Relaxed surfaces of TiGaSbO6 (P42nm)

Miller indices refer to the conventional cell with roughly a = 4.6 Å, c = 9.0 Å. A slab's termination, or an adsorbate's site, needn't be the most stable one. Unless it was free, the lattice is the bulk crystal's, which may come from another functional.

A (110) slab (8 Ga, 48 O, 8 Sb and 8 Ti atoms), relaxed in r2SCAN:
72
Lattice="6.5078 0 0 0 9.058 0 0 0 27.0255" pbc="T T F"
O 0 0.074 7.311
O 0 3.107 7.254
O 0 6.068 7.252
Ti 0 4.646 8.253
Ga 0 7.595 8.363
Sb 0 1.586 8.462
O 2.05 1.577 8.497
O 4.458 1.577 8.497
O 2.031 4.596 8.488
O 4.477 4.596 8.488
O 2.038 7.619 8.471
O 4.47 7.619 8.471
Ti 3.254 0.118 8.807
Ga 3.254 3.094 8.829
Sb 3.254 6.1 8.79
O 0 3.046 9.805
O 0 6.135 9.782
O 0 0.112 9.895
O 3.254 0.086 10.608
O 3.254 3.086 10.7
O 3.254 6.108 10.7
Ti 0 0.082 11.74
Ga 0 3.082 11.697
Sb 0 6.103 11.719
O 1.292 4.599 11.835
O 5.216 4.599 11.835
O 1.28 1.558 11.895
O 5.228 1.558 11.895
O 1.279 7.627 11.863
O 5.229 7.627 11.863
Sb 3.254 1.583 11.992
Ga 3.254 7.596 12.021
Ti 3.254 4.612 12.057
O 3.254 0.054 13.186
O 3.254 3.119 13.237
O 3.254 6.072 13.25
O 0 0.054 13.839
O 0 3.119 13.789
O 0 6.072 13.775
Sb 0 1.583 15.033
Ti 0 4.612 14.968
Ga 0 7.596 15.005
O 1.974 1.558 15.13
O 4.533 1.558 15.13
O 1.962 4.599 15.19
O 4.546 4.599 15.19
O 1.975 7.627 15.163
O 4.533 7.627 15.163
Ti 3.254 0.082 15.285
Ga 3.254 3.082 15.329
Sb 3.254 6.103 15.306
O 0 3.086 16.325
O 0 6.108 16.326
O 0 0.086 16.418
O 3.254 0.112 17.13
O 3.254 3.046 17.22
O 3.254 6.135 17.244
Ti 0 0.118 18.219
Ga 0 3.094 18.197
Sb 0 6.1 18.235
O 1.204 1.577 18.528
O 5.304 1.577 18.528
O 1.223 4.596 18.538
O 5.285 4.596 18.538
Sb 3.254 1.586 18.563
O 1.216 7.619 18.555
O 5.292 7.619 18.555
Ga 3.254 7.595 18.662
Ti 3.254 4.646 18.772
O 3.254 0.074 19.715
O 3.254 3.107 19.772
O 3.254 6.068 19.773

A (100) slab (6 Ga, 36 O, 6 Sb and 6 Ti atoms), relaxed in r2SCAN:
54
Lattice="4.6017 0 0 0 9.058 0 0 0 28.0172" pbc="T T F"
O 1.688 0.081 7.245
O 1.613 3.091 7.272
O 1.603 6.084 7.305
Ti 2.084 4.654 8.19
Sb 2.255 1.57 8.309
Ga 2.177 7.622 8.277
O 3.346 3.049 9.034
O 3.288 6.137 9.028
O 3.323 0.078 9.126
O 0.908 4.602 9.645
O 0.935 1.55 9.728
O 0.915 7.641 9.712
Ga 4.548 3.074 10.543
Sb 4.539 6.11 10.523
Ti 4.556 0.082 10.593
O 3.636 4.593 11.409
O 3.652 7.63 11.446
O 3.655 1.558 11.453
O 1.355 0.069 11.993
O 1.35 3.098 11.968
O 1.341 6.083 11.951
Ti 2.24 4.621 12.83
Sb 2.258 1.576 12.876
Ga 2.254 7.619 12.869
O 3.165 3.104 13.739
O 3.164 6.091 13.724
O 3.181 0.073 13.773
O 0.88 4.602 14.244
O 0.863 1.562 14.293
O 0.864 7.633 14.278
Ga 4.555 3.09 15.148
Sb 4.559 6.105 15.142
Ti 4.541 0.092 15.187
O 3.656 4.598 16.024
O 3.651 7.627 16.05
O 3.642 1.554 16.066
O 1.335 0.064 16.608
O 1.351 3.101 16.572
O 1.354 6.087 16.565
Ti 2.255 4.611 17.424
Sb 2.238 1.581 17.494
Ga 2.247 7.602 17.475
O 3.216 3.112 18.305
O 3.236 6.079 18.289
O 3.209 0.073 18.372
O 1.022 4.607 18.891
O 0.987 1.608 18.989
O 1.045 7.578 18.983
Ga 4.478 3.093 19.74
Sb 4.556 6.099 19.708
Ti 4.385 0.125 19.827
O 3.904 1.555 20.712
O 3.914 7.62 20.746
O 3.989 4.61 20.772
